Relaxed structures: Al0.375Ga0.625N/Al0.1875Ga0.8125N on GaN(0001)

Each layer is strained to the substrate's lattice, and an alloy is one quasirandom cell.

A superlattice of the two layers (Al12Ga36N48), relaxed in r2SCAN:
96
Lattice="6.364 0 0 -3.182 5.5114 0 0 0 30.6595" pbc="T T T"
N 3.184 1.84 0.633
N 1.556 4.569 0.644
N -0.003 1.877 0.663
N -1.558 4.566 0.654
Ga 1.592 0.916 1.252
Ga 4.772 0.911 1.262
Al 0.003 3.675 1.263
Ga 3.178 3.675 1.267
N 1.595 0.919 3.196
N 4.771 0.877 3.216
N 0.037 3.696 3.168
N 3.147 3.692 3.222
Ga 0 1.841 3.809
Ga 3.184 1.835 3.832
Ga -1.586 4.59 3.815
Al 1.588 4.592 3.814
N 1.623 4.614 5.712
N 0.001 1.798 5.758
N 3.182 1.835 5.795
N -1.622 4.614 5.768
Al 1.588 0.92 6.347
Al 4.777 0.914 6.336
Ga 0.006 3.674 6.341
Al 3.177 3.679 6.326
N 1.552 0.94 8.241
N 4.812 0.937 8.231
N 3.179 3.681 8.213
N 0.002 3.636 8.283
Ga 3.184 1.839 8.848
Al -0.002 1.835 8.869
Ga -1.594 4.595 8.87
Ga 1.593 4.598 8.871
N 3.185 1.84 10.797
N -0.003 1.879 10.772
N -1.558 4.574 10.825
N 1.558 4.577 10.819
Ga 1.586 0.924 11.414
Ga 4.779 0.921 11.425
Al 0.003 3.672 11.415
Ga 3.18 3.679 11.428
N 0.038 3.696 13.319
N 1.592 0.921 13.359
N 4.774 0.88 13.38
N 3.148 3.696 13.377
Ga 0 1.848 13.972
Ga 3.185 1.842 13.986
Ga -1.585 4.588 13.975
Al 1.588 4.589 13.97
N 0.001 1.841 15.916
N 3.183 1.876 15.938
N -1.621 4.571 15.931
N 1.624 4.57 15.874
Ga 1.593 0.917 16.536
Ga 4.773 0.909 16.526
Ga 0.008 3.68 16.534
Al 3.177 3.678 16.52
N 3.178 3.678 18.421
N 1.59 0.918 18.483
N 4.773 0.915 18.477
N 0.002 3.677 18.485
Ga -0.001 1.836 19.105
Ga 3.182 1.845 19.092
Ga -1.599 4.59 19.099
Ga 1.598 4.591 19.106
N 3.182 1.838 21.045
N -0.001 1.835 21.057
N -1.594 4.594 21.056
N 1.593 4.595 21.06
Ga 1.593 0.921 21.69
Ga 4.77 0.922 21.693
Ga -0.001 3.673 21.684
Ga 3.182 3.67 21.687
N -0.001 3.635 23.637
N 3.181 3.631 23.633
N 1.593 0.958 23.655
N 4.769 0.958 23.657
Al -0.001 1.834 24.227
Al 3.181 1.837 24.242
Ga -1.595 4.591 24.243
Ga 1.593 4.591 24.243
N 0 1.834 26.115
N 3.181 1.877 26.14
N -1.628 4.572 26.193
N 1.626 4.572 26.193
Ga 1.589 0.923 26.777
Ga 4.773 0.924 26.774
Ga -0.001 3.666 26.778
Al 3.181 3.667 26.78
N 1.587 0.918 28.732
N 4.775 0.919 28.727
N -0.002 3.67 28.724
N 3.182 3.672 28.677
Ga 3.182 1.843 29.344
Ga 1.594 4.586 29.344
Ga -0.002 1.84 29.366
Ga -1.595 4.585 29.35
